Relaxed surfaces of Si7C7H4 (Amm2)

Miller indices refer to the conventional cell with roughly a = 3.1 Å, b = 26.2 Å, c = 4.4 Å. A slab's termination, or an adsorbate's site, needn't be the most stable one. Unless it was free, the lattice is the bulk crystal's, which may come from another functional.

A (010) slab (7 C, 4 H and 7 Si atoms), relaxed in r2SCAN+rVV10:
18
Lattice="3.086 0 0 0 4.3699 0 0 0 25.3754" pbc="T T F"
H 1.543 3.003 6.849
H 0 0.502 7.206
C 0 1.12 8.115
Si 1.543 2.171 8.093
C 1.543 3.278 9.613
Si 0 4.362 9.617
C 0 1.09 11.151
Si 1.543 2.18 11.151
C 1.543 3.276 12.688
Si 0 4.367 12.688
C 0 1.09 14.224
Si 1.543 2.18 14.224
C 1.543 3.278 15.763
Si 0 4.362 15.759
C 0 1.12 17.261
Si 1.543 2.171 17.283
H 0 0.502 18.169
H 1.543 3.003 18.526
